Relaxed structures: BeCu2GeS4

Biaxial strain was applied to BeCu2GeS4 in the (001) plane. Positive strain is tensile. The atoms and the rest of the lattice relaxed, so that the only stress is the imposed one.

BeCu2GeS4 (I-4), relaxed in PBEsol (GPAW):
{"group": "I-4", "cell": {"a": 5.184, "c": 10.092}, "sites": [["Be", "2b", 0, 0, 0.5], ["Cu", "2a", 0, 0, 0], ["Cu", "2d", 0, 0.5, 0.75], ["Ge", "2c", 0, 0.5, 0.25], ["S", "8g", 0.2364, 0.7624, 0.3815]]}

BeCu2GeS4 (I-4), relaxed in rev-vdW-DF2 (VASP):
{"group": "I-4", "cell": {"a": 5.225, "c": 10.128}, "sites": [["Be", "2b", 0, 0, 0.5], ["Cu", "2a", 0, 0, 0], ["Cu", "2d", 0, 0.5, 0.75], ["Ge", "2c", 0, 0.5, 0.25], ["S", "8g", 0.234, 0.7626, 0.3816]]}

BeCu2GeS4 (I-4), -0.5% biaxial strain in the (001) plane, relaxed in HSE06 (VASP):
{"group": "I-4", "cell": {"a": 5.22, "c": 10.112}, "sites": [["Be", "2b", 0, 0, 0.5], ["Cu", "2a", 0, 0, 0], ["Cu", "2d", 0, 0.5, 0.75], ["Ge", "2c", 0, 0.5, 0.25], ["S", "8g", 0.2274, 0.7596, 0.3803]]}

BeCu2GeS4 (I-4), -0.5% biaxial strain in the (001) plane, relaxed in PBEsol (GPAW):
{"group": "I-4", "cell": {"a": 5.158, "c": 10.15}, "sites": [["Be", "2b", 0, 0, 0.5], ["Cu", "2a", 0, 0, 0], ["Cu", "2d", 0, 0.5, 0.75], ["Ge", "2c", 0, 0.5, 0.25], ["S", "8g", 0.2367, 0.7626, 0.3815]]}

BeCu2GeS4 (I-4), -0.5% biaxial strain in the (001) plane, relaxed in r2SCAN (VASP):
{"group": "I-4", "cell": {"a": 5.184, "c": 10.153}, "sites": [["Be", "2b", 0, 0, 0.5], ["Cu", "2a", 0, 0, 0], ["Cu", "2d", 0, 0.5, 0.75], ["Ge", "2c", 0, 0.5, 0.25], ["S", "8g", 0.2337, 0.7606, 0.3805]]}

BeCu2GeS4 (I-4), -1% biaxial strain in the (001) plane, relaxed in HSE06 (VASP):
{"group": "I-4", "cell": {"a": 5.194, "c": 10.166}, "sites": [["Be", "2b", 0, 0, 0.5], ["Cu", "2a", 0, 0, 0], ["Cu", "2d", 0, 0.5, 0.75], ["Ge", "2c", 0, 0.5, 0.25], ["S", "8g", 0.2279, 0.7598, 0.3803]]}

BeCu2GeS4 (I-4), -1% biaxial strain in the (001) plane, relaxed in PBEsol (GPAW):
{"group": "I-4", "cell": {"a": 5.132, "c": 10.207}, "sites": [["Be", "2b", 0, 0, 0.5], ["Cu", "2a", 0, 0, 0], ["Cu", "2d", 0, 0.5, 0.75], ["Ge", "2c", 0, 0.5, 0.25], ["S", "8g", 0.2369, 0.7628, 0.3814]]}

BeCu2GeS4 (I-4), -1% biaxial strain in the (001) plane, relaxed in r2SCAN (VASP):
{"group": "I-4", "cell": {"a": 5.158, "c": 10.208}, "sites": [["Be", "2b", 0, 0, 0.5], ["Cu", "2a", 0, 0, 0], ["Cu", "2d", 0, 0.5, 0.75], ["Ge", "2c", 0, 0.5, 0.25], ["S", "8g", 0.234, 0.7607, 0.3805]]}

BeCu2GeS4 (I-4), -1.5% biaxial strain in the (001) plane, relaxed in HSE06 (VASP):
{"group": "I-4", "cell": {"a": 5.168, "c": 10.218}, "sites": [["Be", "2b", 0, 0, 0.5], ["Cu", "2a", 0, 0, 0], ["Cu", "2d", 0, 0.5, 0.75], ["Ge", "2c", 0, 0.5, 0.25], ["S", "8g", 0.2283, 0.76, 0.3802]]}

BeCu2GeS4 (I-4), -1.5% biaxial strain in the (001) plane, relaxed in PBEsol (GPAW):
{"group": "I-4", "cell": {"a": 5.106, "c": 10.265}, "sites": [["Be", "2b", 0, 0, 0.5], ["Cu", "2a", 0, 0, 0], ["Cu", "2d", 0, 0.5, 0.75], ["Ge", "2c", 0, 0.5, 0.25], ["S", "8g", 0.2371, 0.2371, 0.6186]]}

BeCu2GeS4 (I-4), -1.5% biaxial strain in the (001) plane, relaxed in r2SCAN (VASP):
{"group": "I-4", "cell": {"a": 5.132, "c": 10.262}, "sites": [["Be", "2b", 0, 0, 0.5], ["Cu", "2a", 0, 0, 0], ["Cu", "2d", 0, 0.5, 0.75], ["Ge", "2c", 0, 0.5, 0.25], ["S", "8g", 0.2343, 0.7609, 0.3805]]}

BeCu2GeS4 (I-4), -1.5% biaxial strain in the (001) plane, relaxed in rev-vdW-DF2 (VASP):
{"group": "I-4", "cell": {"a": 5.148, "c": 10.297}, "sites": [["Be", "2b", 0, 0, 0.5], ["Cu", "2a", 0, 0, 0], ["Cu", "2d", 0, 0.5, 0.75], ["Ge", "2c", 0, 0.5, 0.25], ["S", "8g", 0.2348, 0.7631, 0.3815]]}

BeCu2GeS4 (I-4), -1.5% biaxial strain in the (001) plane, other dimensions held, relaxed in HSE06 (VASP):
{"group": "I-4", "cell": {"a": 5.168, "c": 10.059}, "sites": [["Be", "2b", 0, 0, 0.5], ["Cu", "2a", 0, 0, 0], ["Cu", "2d", 0, 0.5, 0.75], ["Ge", "2c", 0, 0.5, 0.25], ["S", "8g", 0.2284, 0.7604, 0.3806]]}

BeCu2GeS4 (I-4), -1.5% biaxial strain in the (001) plane, other dimensions held, relaxed in PBEsol (GPAW):
{"group": "I-4", "cell": {"a": 5.106, "c": 10.092}, "sites": [["Be", "2b", 0, 0, 0.5], ["Cu", "2a", 0, 0, 0], ["Cu", "2d", 0, 0.5, 0.75], ["Ge", "2c", 0, 0.5, 0.25], ["S", "8g", 0.2367, 0.2369, 0.6183]]}

BeCu2GeS4 (I-4), -1.5% biaxial strain in the (001) plane, other dimensions held, relaxed in r2SCAN (VASP):
{"group": "I-4", "cell": {"a": 5.132, "c": 10.097}, "sites": [["Be", "2b", 0, 0, 0.5], ["Cu", "2a", 0, 0, 0], ["Cu", "2d", 0, 0.5, 0.75], ["Ge", "2c", 0, 0.5, 0.25], ["S", "8g", 0.2342, 0.7613, 0.3808]]}
